Relaxed structures from a DFT study of these cases:
- tetrakis(dimethylamido)titanium adsorbed on a full inhibitor layer of butanethiol (bound by BuSH → C4H9S* + ½ H2; 5.7 per nm²) on bare Ru(0001)
- the reaction Ti(NMe2)4 → C8H23N4Ti* + H* (by C-H scission; Ti(NMe2)4 = tetrakis(dimethylamido)titanium) at a full inhibitor layer of butanethiol (bound by BuSH → C4H9S* + ½ H2; 5.7 per nm²) on bare Ru(0001)
- the reaction [C4H9S]* + Ti(NMe2)4 → NMe2* + [C4H9S]Ti(NMe2)3 (Ti(NMe2)4 = tetrakis(dimethylamido)titanium) at a full inhibitor layer of butanethiol (bound by BuSH → C4H9S* + ½ H2; 5.7 per nm²) on bare Ru(0001)
- the reaction Ti(NMe2)4 → Ti(NMe2)3* + NMe2* (Ti(NMe2)4 = tetrakis(dimethylamido)titanium) at a full inhibitor layer of butanethiol (bound by BuSH → C4H9S* + ½ H2; 5.7 per nm²) on bare Ru(0001)
- tetrakis(dimethylamido)titanium adsorbed on a full inhibitor layer of butanethiol (bound by BuSH → C4H9S* + ½ H2; 5.7 per nm²), less one molecule per cell, on bare Ru(0001)
- the reaction Ti(NMe2)4 → C8H23N4Ti* + H* (by C-H scission; Ti(NMe2)4 = tetrakis(dimethylamido)titanium) at a full inhibitor layer of butanethiol (bound by BuSH → C4H9S* + ½ H2; 5.7 per nm²), less one molecule per cell, on bare Ru(0001)
- the reaction [C4H9S]* + Ti(NMe2)4 → NMe2* + [C4H9S]Ti(NMe2)3 (Ti(NMe2)4 = tetrakis(dimethylamido)titanium) at a full inhibitor layer of butanethiol (bound by BuSH → C4H9S* + ½ H2; 5.7 per nm²), less one molecule per cell, on bare Ru(0001)
- the reaction Ti(NMe2)4 → Ti(NMe2)3* + NMe2* (Ti(NMe2)4 = tetrakis(dimethylamido)titanium) at a full inhibitor layer of butanethiol (bound by BuSH → C4H9S* + ½ H2; 5.7 per nm²), less one molecule per cell, on bare Ru(0001)

They can include metastable forms and reference structures, such as a clean host or a free molecule. Learned potentials proposed many of the starting structures, and made any amorphous part.

A slab (C40H96N4Ru100S8Ti), relaxed in r2SCAN+rVV10 with the first 50 atoms held:
249
Lattice="13.485 0 0 -6.7425 11.6784 0 0 0 32.5" pbc="T T F"
Ru 0 1.557 6
Ru 2.697 1.557 6
Ru 5.394 1.557 6
Ru 8.091 1.557 6
Ru 10.788 1.557 6
Ru -1.349 3.893 6
Ru 1.348 3.893 6
Ru 4.045 3.893 6
Ru 6.742 3.893 6
Ru 9.439 3.893 6
Ru -2.697 6.229 6
Ru 0 6.229 6
Ru 2.697 6.229 6
Ru 5.394 6.229 6
Ru 8.091 6.229 6
Ru -4.046 8.564 6
Ru -1.349 8.564 6
Ru 1.348 8.564 6
Ru 4.045 8.564 6
Ru 6.742 8.564 6
Ru -5.394 10.9 6
Ru -2.697 10.9 6
Ru 0 10.9 6
Ru 2.697 10.9 6
Ru 5.394 10.9 6
Ru 1.348 0.779 8.126
Ru 4.045 0.779 8.126
Ru 6.742 0.779 8.126
Ru 9.439 0.779 8.126
Ru 12.136 0.779 8.126
Ru 0 3.114 8.126
Ru 2.697 3.114 8.126
Ru 5.394 3.114 8.126
Ru 8.091 3.114 8.126
Ru 10.788 3.114 8.126
Ru -1.349 5.45 8.126
Ru 1.348 5.45 8.126
Ru 4.045 5.45 8.126
Ru 6.742 5.45 8.126
Ru 9.439 5.45 8.126
Ru -2.697 7.786 8.126
Ru 0 7.786 8.126
Ru 2.697 7.786 8.126
Ru 5.394 7.786 8.126
Ru 8.091 7.786 8.126
Ru -4.046 10.121 8.126
Ru -1.349 10.121 8.126
Ru 1.348 10.121 8.126
Ru 4.045 10.121 8.126
Ru 6.742 10.121 8.126
Ru 5.387 1.554 10.233
Ru 8.093 1.551 10.234
Ru 10.79 1.556 10.232
Ru -1.358 3.89 10.249
Ru 6.739 3.901 10.245
Ru -2.704 6.238 10.226
Ru -0.006 6.228 10.249
Ru -4.042 8.57 10.228
Ru -1.35 8.561 10.248
Ru 4.054 8.56 10.228
Ru 6.747 8.563 10.248
Ru -2.703 10.899 10.244
Ru 0.004 10.897 10.248
Ru 2.704 10.894 10.234
Ru 0.008 1.544 10.269
Ru 2.687 1.56 10.251
Ru 1.355 3.883 10.253
Ru 4.037 3.891 10.257
Ru 9.447 3.893 10.254
Ru 2.698 6.229 10.267
Ru 5.397 6.234 10.251
Ru 8.094 6.234 10.254
Ru 1.354 8.564 10.251
Ru -5.387 10.908 10.263
Ru 5.395 10.901 10.275
Ru 1.371 0.774 12.331
Ru 4.018 0.764 12.32
Ru 6.777 0.781 12.301
Ru 9.445 0.764 12.285
Ru 0.004 3.135 12.321
Ru 5.407 3.114 12.301
Ru 10.782 3.095 12.327
Ru 8.078 3.155 12.307
Ru -1.362 5.445 12.3
Ru 4.039 5.419 12.337
Ru 9.426 5.426 12.318
Ru 1.335 5.467 12.309
Ru 6.747 5.466 12.283
Ru -2.665 7.764 12.317
Ru 0.007 7.781 12.278
Ru 2.677 7.766 12.323
Ru 5.429 7.763 12.331
Ru 8.07 7.785 12.332
Ru -4.029 10.143 12.333
Ru -1.31 10.098 12.319
Ru 1.323 10.127 12.323
Ru 4.037 10.113 12.321
Ru 6.764 10.139 12.304
Ru 12.152 0.758 12.388
Ru 2.691 3.133 12.362
H 0.034 -0.001 13.417
S 5.392 1.521 13.984
S 4.059 8.51 13.99
S -4.005 8.566 14.001
S 10.656 1.505 14.093
S -0.211 4.624 14.096
S 3.571 4.257 14.335
S 8.591 4.412 14.269
S 0.02 10.077 14.295
H 0.834 7.823 14.762
H 7.287 6.371 14.937
H 6.404 4.865 15.268
C 7.382 5.353 15.331
H -0.838 8.049 15.305
C 0.151 8.511 15.276
H 8.698 0.951 15.363
H -2.024 3.823 15.403
H 2.37 6.1 15.402
C 9.752 0.987 15.65
C -1.062 4.255 15.683
H 1.629 4.535 15.732
C 2.581 5.064 15.679
H -5.68 10.056 15.659
C 4.985 1.32 15.759
H 3.933 1.612 15.832
C 4.231 8.293 15.807
C -3.939 8.823 15.826
H 5.048 10.281 15.792
H 3.349 11.642 15.832
H 5.077 0.244 15.937
H 4.65 7.293 15.934
H -4.204 10.946 15.911
H -1.905 6.183 16.062
H -2.879 8.916 16.072
H -0.46 3.485 16.178
H 3.212 8.301 16.201
C -4.744 10.046 16.227
H -4.331 7.905 16.277
H 6.919 1.985 16.433
H 6.129 9.073 16.44
C 5.083 9.389 16.429
H 5.66 3.206 16.492
H 9.576 2.893 16.591
C -1.22 5.482 16.555
H 1.532 9.511 16.581
C 5.862 2.146 16.675
C 7.944 5.356 16.744
H 8.983 5.712 16.708
H -0.257 5.996 16.654
C 0.663 8.847 16.671
C 10.009 1.914 16.819
H 11.083 2.079 16.941
H 4.289 5.474 16.927
C 3.327 4.954 16.998
H -0.351 1.219 17.107
H 7.991 4.328 17.121
H -0.737 10.416 17.093
H 3.576 3.903 17.187
H 1.016 7.925 17.152
H 1.515 2.719 17.296
H 7.029 7.219 17.291
H -1.237 8.831 17.648
C -0.375 9.5 17.569
H 2.3 1.188 17.722
C 7.148 6.216 17.715
C -5.039 10.088 17.724
H 10.752 4.655 17.839
H 6.136 5.811 17.815
C 4.613 9.741 17.837
H 3.565 10.059 17.779
C -1.742 5.108 17.937
H -5.708 10.933 17.921
H 8.356 1.219 18.015
H 2.333 6.58 17.985
H 7.882 9.191 18.009
C 9.433 1.383 18.13
C 5.592 1.806 18.141
C 1.798 2.071 18.133
C -0.409 1.283 18.191
H 1.547 5.035 18.219
C 2.532 5.519 18.173
H 5.185 10.603 18.193
H 9.861 0.397 18.342
H 4.512 1.712 18.289
H -3.139 11.001 18.257
H 6.009 0.818 18.368
H -1.096 4.327 18.357
H 4.254 7.696 18.446
H -2.458 7.075 18.475
H -3.212 9.274 18.586
C -3.798 10.196 18.601
H 12.172 0.979 18.699
H 2.504 2.615 18.76
C 4.736 8.596 18.829
N 0.626 1.689 18.907
H 7.213 2.995 18.946
H 5.656 3.811 18.948
C -1.805 6.298 18.881
H 0.993 10.522 18.906
H -0.815 6.742 19.018
H 8.795 6.771 19.009
H 5.784 8.353 19.016
C 0.164 9.81 18.958
C 6.145 2.847 19.102
H 9.328 3.323 19.105
C 7.811 6.302 19.083
C 9.694 2.314 19.309
H 0.54 8.904 19.443
H 10.765 2.402 19.517
H 7.952 5.306 19.511
C 3.242 5.366 19.513
H 4.265 5.748 19.466
H -0.606 10.239 19.604
H -4.068 10.407 19.637
H 3.297 4.32 19.824
H 7.217 6.883 19.793
H 4.27 8.835 19.788
H -2.192 6.02 19.865
H 6 2.559 20.146
H 9.201 1.958 20.216
H 2.723 5.915 20.302
H 6.53 10.838 20.447
H -0.676 3.884 20.465
H 4.237 0.394 20.589
H 3.61 2.049 20.625
H 4.785 11.083 20.575
H 0.493 5.188 20.701
Ti 0.813 1.595 20.927
C 5.731 11.159 21.129
C 3.669 1.116 21.194
C 0.012 4.329 21.19
N 2.349 0.628 21.527
N 12.704 0.83 21.6
N 0.975 3.352 21.65
H -3.785 10.313 21.886
H 10.686 1.264 22.023
H -0.593 4.72 22.023
H 5.693 10.434 21.957
H 4.258 1.326 22.1
H 2.41 4.733 22.353
C -4.339 11.133 22.369
C 11.677 1.304 22.494
H -5.344 10.776 22.599
C 1.836 3.858 22.691
H 11.878 2.335 22.786
H 2.54 3.088 23.009
H -3.83 11.349 23.319
H 11.63 0.692 23.407
H 1.255 4.173 23.571

A slab (C32H72Ru100S8), relaxed in r2SCAN+rVV10 with the first 50 atoms held:
212
Lattice="13.485 0 0 -6.7425 11.6784 0 0 0 27.5" pbc="T T F"
Ru 0 1.557 6
Ru 2.697 1.557 6
Ru 5.394 1.557 6
Ru 8.091 1.557 6
Ru 10.788 1.557 6
Ru -1.349 3.893 6
Ru 1.348 3.893 6
Ru 4.045 3.893 6
Ru 6.742 3.893 6
Ru 9.439 3.893 6
Ru -2.697 6.229 6
Ru 0 6.229 6
Ru 2.697 6.229 6
Ru 5.394 6.229 6
Ru 8.091 6.229 6
Ru -4.046 8.564 6
Ru -1.349 8.564 6
Ru 1.348 8.564 6
Ru 4.045 8.564 6
Ru 6.742 8.564 6
Ru -5.394 10.9 6
Ru -2.697 10.9 6
Ru 0 10.9 6
Ru 2.697 10.9 6
Ru 5.394 10.9 6
Ru 1.348 0.779 8.126
Ru 4.045 0.779 8.126
Ru 6.742 0.779 8.126
Ru 9.439 0.779 8.126
Ru 12.136 0.779 8.126
Ru 0 3.114 8.126
Ru 2.697 3.114 8.126
Ru 5.394 3.114 8.126
Ru 8.091 3.114 8.126
Ru 10.788 3.114 8.126
Ru -1.349 5.45 8.126
Ru 1.348 5.45 8.126
Ru 4.045 5.45 8.126
Ru 6.742 5.45 8.126
Ru 9.439 5.45 8.126
Ru -2.697 7.786 8.126
Ru 0 7.786 8.126
Ru 2.697 7.786 8.126
Ru 5.394 7.786 8.126
Ru 8.091 7.786 8.126
Ru -4.046 10.121 8.126
Ru -1.349 10.121 8.126
Ru 1.348 10.121 8.126
Ru 4.045 10.121 8.126
Ru 6.742 10.121 8.126
Ru 5.387 1.554 10.236
Ru 8.091 1.551 10.236
Ru 10.792 1.556 10.232
Ru -1.358 3.89 10.248
Ru 6.74 3.9 10.242
Ru -2.706 6.241 10.231
Ru 5.398 6.234 10.248
Ru -4.044 8.571 10.231
Ru 4.052 8.56 10.23
Ru -2.705 10.9 10.244
Ru 2.705 10.895 10.233
Ru 0.008 1.544 10.259
Ru 2.682 1.557 10.259
Ru 1.355 3.886 10.254
Ru 4.038 3.891 10.255
Ru 9.447 3.893 10.254
Ru -0.006 6.228 10.251
Ru 2.698 6.229 10.27
Ru 8.095 6.231 10.252
Ru -1.354 8.562 10.256
Ru 1.355 8.564 10.255
Ru 6.745 8.564 10.256
Ru -5.386 10.908 10.259
Ru 0.003 10.897 10.25
Ru 5.392 10.898 10.269
Ru 1.351 0.77 12.313
Ru 4.02 0.766 12.325
Ru 6.778 0.783 12.304
Ru 9.453 0.762 12.287
Ru 0.009 3.123 12.32
Ru 5.41 3.116 12.303
Ru 10.786 3.084 12.327
Ru 8.085 3.157 12.311
Ru -1.362 5.447 12.304
Ru 4.041 5.418 12.332
Ru 9.428 5.419 12.319
Ru 1.332 5.465 12.312
Ru 6.743 5.468 12.279
Ru -2.671 7.768 12.327
Ru 0.006 7.784 12.284
Ru 2.679 7.769 12.328
Ru 5.433 7.758 12.333
Ru 8.065 7.779 12.33
Ru -1.313 10.1 12.322
Ru 1.324 10.126 12.326
Ru 4.044 10.118 12.324
Ru -4.041 10.158 12.337
Ru 6.761 10.155 12.292
Ru 12.182 0.741 12.355
Ru 2.693 3.134 12.362
S 5.391 1.532 13.994
S 4.075 8.52 13.997
S -4.052 8.586 14.009
S 10.73 1.469 14.077
S -0.217 4.608 14.093
S 3.565 4.277 14.33
S 8.675 4.361 14.281
S 0.018 10.061 14.294
H 0.805 7.801 14.792
H 7.305 6.296 14.882
H 8.726 1.264 15.348
H 6.5 4.768 15.297
C 7.454 5.301 15.318
H -0.881 8.046 15.286
C 0.114 8.497 15.284
H -1.965 3.731 15.433
H 2.505 6.202 15.375
H -5.607 10.524 15.402
C 9.753 0.979 15.591
H -3.982 11.122 15.592
H 3.063 11.565 15.614
C -1.026 4.218 15.701
H 1.605 4.714 15.668
C 2.603 5.149 15.651
H 5.057 10.409 15.711
C 4.974 1.366 15.775
H 3.913 1.626 15.835
C 4.275 8.415 15.826
C -4.152 9.004 15.809
H 5.096 0.297 15.973
H -1.949 6.117 16.03
H 4.665 7.413 16.019
C -4.7 10.406 16.006
H -0.375 3.489 16.196
H 3.262 8.484 16.231
H -3.134 8.893 16.188
H 8.697 8.239 16.266
H 6.212 9.226 16.278
C 5.164 9.53 16.357
H 6.879 2.084 16.468
H 5.594 3.28 16.484
C -1.244 5.454 16.547
H -0.302 6.007 16.641
H 1.473 9.473 16.634
C 5.816 2.229 16.689
C 8.038 5.394 16.719
H 9.031 5.858 16.659
C 0.584 8.832 16.694
H 10.17 2.718 16.755
C 10.243 1.631 16.864
H 4.319 5.335 16.94
H 11.302 1.399 17.027
C 3.293 4.953 16.989
H -0.784 10.444 17.041
H 8.198 4.381 17.112
H 3.378 3.878 17.193
H 0.896 7.906 17.193
H 6.977 7.181 17.274
H 1.324 0.067 17.509
C -0.471 9.523 17.543
C -5.006 10.731 17.468
H -1.356 8.882 17.592
C 7.163 6.181 17.684
H 10.734 4.634 17.846
H 6.182 5.702 17.752
C 4.804 9.907 17.793
H -5.797 10.064 17.829
H 3.731 10.123 17.821
H 8.364 1.41 17.883
C -1.768 5.107 17.938
H 2.524 6.709 17.966
H -2.966 11.223 18.022
C 9.42 1.199 18.075
H 1.509 5.29 18.145
C 2.553 5.627 18.141
H 5.312 10.839 18.06
H 9.49 0.115 18.193
C 5.529 1.913 18.156
H 4.443 1.914 18.315
H 5.865 0.894 18.379
H -1.112 4.359 18.398
H -2.526 7.082 18.399
C -3.802 10.628 18.397
H -3.453 9.597 18.492
H 4.662 7.881 18.57
C -1.866 6.328 18.839
C 5.123 8.838 18.827
H 6.2 8.674 18.899
C 0.015 9.837 18.949
H 0.859 10.533 18.926
H 7.259 2.934 18.983
H 5.792 3.907 18.953
H -0.885 6.792 18.976
H 8.707 6.875 19.039
C 6.176 2.899 19.118
C 7.784 6.29 19.069
H 9.763 2.968 19.285
C 9.862 1.882 19.361
H -4.044 10.985 19.401
C 3.19 5.343 19.494
H 8.035 5.301 19.46
H 4.22 5.708 19.529
H 0.351 8.93 19.46
H 10.911 1.664 19.578
H -0.773 10.288 19.556
H 3.216 4.269 19.696
H -2.262 6.076 19.825
H 7.109 6.766 19.783
H 4.764 9.125 19.817
H 9.267 1.552 20.215
H 5.979 2.633 20.159
H 2.641 5.825 20.306

A slab (C40H96N4Ru100S8Ti, net moment 0.9 μB), relaxed in r2SCAN+rVV10 with the first 50 atoms held:
249
Lattice="13.485 0 0 -6.7425 11.6784 0 0 0 32.5" pbc="T T F"
Ru 0 1.557 6
Ru 2.697 1.557 6
Ru 5.394 1.557 6
Ru 8.091 1.557 6
Ru 10.788 1.557 6
Ru -1.349 3.893 6
Ru 1.348 3.893 6
Ru 4.045 3.893 6
Ru 6.742 3.893 6
Ru 9.439 3.893 6
Ru -2.697 6.229 6
Ru 0 6.229 6
Ru 2.697 6.229 6
Ru 5.394 6.229 6
Ru 8.091 6.229 6
Ru -4.046 8.564 6
Ru -1.349 8.564 6
Ru 1.348 8.564 6
Ru 4.045 8.564 6
Ru 6.742 8.564 6
Ru -5.394 10.9 6
Ru -2.697 10.9 6
Ru 0 10.9 6
Ru 2.697 10.9 6
Ru 5.394 10.9 6
Ru 1.348 0.779 8.126
Ru 4.045 0.779 8.126
Ru 6.742 0.779 8.126
Ru 9.439 0.779 8.126
Ru 12.136 0.779 8.126
Ru 0 3.114 8.126
Ru 2.697 3.114 8.126
Ru 5.394 3.114 8.126
Ru 8.091 3.114 8.126
Ru 10.788 3.114 8.126
Ru -1.349 5.45 8.126
Ru 1.348 5.45 8.126
Ru 4.045 5.45 8.126
Ru 6.742 5.45 8.126
Ru 9.439 5.45 8.126
Ru -2.697 7.786 8.126
Ru 0 7.786 8.126
Ru 2.697 7.786 8.126
Ru 5.394 7.786 8.126
Ru 8.091 7.786 8.126
Ru -4.046 10.121 8.126
Ru -1.349 10.121 8.126
Ru 1.348 10.121 8.126
Ru 4.045 10.121 8.126
Ru 6.742 10.121 8.126
Ru 5.387 1.553 10.234
Ru 8.093 1.551 10.234
Ru 10.79 1.556 10.232
Ru -1.358 3.89 10.249
Ru 6.739 3.901 10.245
Ru -2.704 6.238 10.225
Ru -0.005 6.228 10.249
Ru -4.042 8.569 10.229
Ru -1.35 8.561 10.249
Ru 4.054 8.56 10.228
Ru 6.747 8.563 10.248
Ru -2.703 10.899 10.244
Ru 0.004 10.897 10.248
Ru 2.704 10.894 10.233
Ru 0.008 1.544 10.269
Ru 2.686 1.56 10.251
Ru 1.355 3.884 10.253
Ru 4.037 3.891 10.257
Ru 9.447 3.892 10.254
Ru 2.698 6.228 10.268
Ru 5.397 6.234 10.251
Ru 8.094 6.234 10.254
Ru 1.354 8.564 10.251
Ru -5.387 10.908 10.263
Ru 5.395 10.901 10.276
Ru 1.371 0.774 12.331
Ru 4.018 0.763 12.319
Ru 6.777 0.78 12.301
Ru 9.444 0.764 12.285
Ru 0.005 3.135 12.32
Ru 5.407 3.113 12.301
Ru 10.782 3.095 12.327
Ru 8.078 3.154 12.306
Ru -1.362 5.445 12.3
Ru 4.039 5.42 12.337
Ru 9.426 5.427 12.318
Ru 1.335 5.466 12.31
Ru 6.749 5.465 12.284
Ru -2.666 7.764 12.317
Ru 0.008 7.782 12.279
Ru 2.678 7.766 12.323
Ru 5.43 7.763 12.33
Ru 8.07 7.785 12.332
Ru -4.029 10.144 12.333
Ru -1.31 10.098 12.319
Ru 1.324 10.127 12.323
Ru 4.037 10.113 12.321
Ru 6.764 10.14 12.304
Ru 12.151 0.757 12.39
Ru 2.691 3.133 12.362
H 0.031 0 13.417
S 5.392 1.519 13.983
S 4.061 8.508 13.989
S -4.007 8.568 14.003
S 10.655 1.504 14.09
S -0.207 4.625 14.093
S 3.571 4.254 14.333
S 8.581 4.421 14.266
S 0.02 10.072 14.294
H 0.825 7.814 14.76
H 7.287 6.383 14.943
H 6.4 4.88 15.275
C 7.38 5.364 15.335
H -0.844 8.051 15.308
C 0.148 8.507 15.276
H 8.719 0.931 15.382
H -2.014 3.825 15.404
H 2.369 6.092 15.407
C 9.774 0.985 15.659
C -1.051 4.255 15.684
H 1.635 4.522 15.739
C 2.584 5.056 15.683
H -5.678 10.068 15.665
C 4.993 1.317 15.759
H 3.941 1.607 15.838
C 4.229 8.292 15.805
C -3.948 8.819 15.828
H 5.06 10.275 15.794
H 3.388 11.646 15.844
H 5.087 0.241 15.935
H 4.64 7.289 15.934
H -4.192 10.945 15.912
H -1.888 6.185 16.069
H -2.887 8.898 16.079
H -0.449 3.482 16.174
H 3.209 8.308 16.196
C -4.74 10.05 16.229
H -4.353 7.905 16.273
H 6.929 1.981 16.428
H 6.13 9.059 16.445
C 5.087 9.382 16.43
H 5.67 3.202 16.491
H 9.592 2.896 16.591
C -1.206 5.479 16.559
H 1.535 9.507 16.575
C 5.873 2.142 16.673
C 7.947 5.361 16.747
H 8.985 5.718 16.709
H -0.241 5.989 16.662
C 0.666 8.843 16.668
C 10.029 1.919 16.823
H 11.102 2.084 16.948
H 4.303 5.456 16.919
C 3.337 4.945 16.998
H -0.34 1.206 17.142
H 7.994 4.332 17.119
H 1.021 7.921 17.147
H -0.739 10.408 17.092
H 3.576 3.893 17.19
H 7.035 7.224 17.303
H 1.508 2.801 17.396
C -0.369 9.495 17.57
H 2.256 1.218 17.664
C 7.152 6.218 17.722
H -1.226 8.822 17.659
C -5.03 10.097 17.728
H 10.76 4.652 17.835
H 6.139 5.815 17.819
C 4.615 9.737 17.836
H 3.567 10.054 17.776
C -1.732 5.099 17.938
H -5.693 10.944 17.925
H 8.374 1.223 18.018
H 2.37 6.586 17.988
H 7.89 9.201 18.016
C 9.451 1.389 18.134
C 5.605 1.8 18.138
C -0.41 1.275 18.224
C 1.797 2.077 18.166
H 1.565 5.051 18.228
C 2.555 5.522 18.176
H 5.185 10.599 18.191
H 9.881 0.405 18.348
H 4.525 1.707 18.288
H -3.13 11.011 18.256
H 6.021 0.811 18.363
H -1.091 4.313 18.355
H 4.262 7.69 18.447
H -2.443 7.067 18.486
H -3.199 9.283 18.585
C -3.786 10.204 18.601
H 12.174 0.964 18.729
H 2.548 2.55 18.8
C 4.737 8.593 18.83
H 7.228 2.987 18.938
C -1.793 6.285 18.888
H 1.004 10.531 18.892
N 0.643 1.678 18.955
H 5.67 3.803 18.951
H -0.801 6.724 19.032
H 8.797 6.765 19.022
H 5.785 8.356 19.024
C 0.178 9.816 18.953
C 6.161 2.839 19.099
H 9.34 3.329 19.109
C 7.812 6.297 19.091
C 9.71 2.321 19.313
H 0.559 8.914 19.442
H 10.779 2.411 19.52
H 7.95 5.299 19.516
C 3.271 5.36 19.511
H 4.299 5.728 19.459
H -0.59 10.246 19.601
H -4.054 10.416 19.638
H 3.312 4.313 19.82
H 7.217 6.875 19.801
H 4.264 8.832 19.785
H -2.183 6.002 19.869
H 6.022 2.547 20.143
H 9.216 1.964 20.219
H 2.766 5.915 20.304
H -0.613 3.921 20.439
H 6.529 10.799 20.44
H 4.278 0.366 20.608
H 3.655 2.023 20.636
H 4.788 11.059 20.596
H 0.585 5.188 20.736
Ti 0.84 1.562 20.938
C 5.744 11.121 21.137
C 3.711 1.093 21.209
C 0.062 4.335 21.193
N 2.389 0.612 21.545
N 12.736 0.786 21.615
N 0.978 3.322 21.668
H -3.757 10.295 21.92
H -0.558 4.731 22.011
H 5.711 10.39 21.958
H 10.727 1.245 22.055
H 4.3 1.307 22.114
H 2.441 4.654 22.411
C -4.303 11.124 22.396
C 11.722 1.265 22.52
H -5.31 10.777 22.633
C 1.828 3.799 22.733
H 11.941 2.291 22.819
H 2.497 3.006 23.068
H -3.789 11.344 23.344
H 11.671 0.647 23.428
H 1.237 4.134 23.598
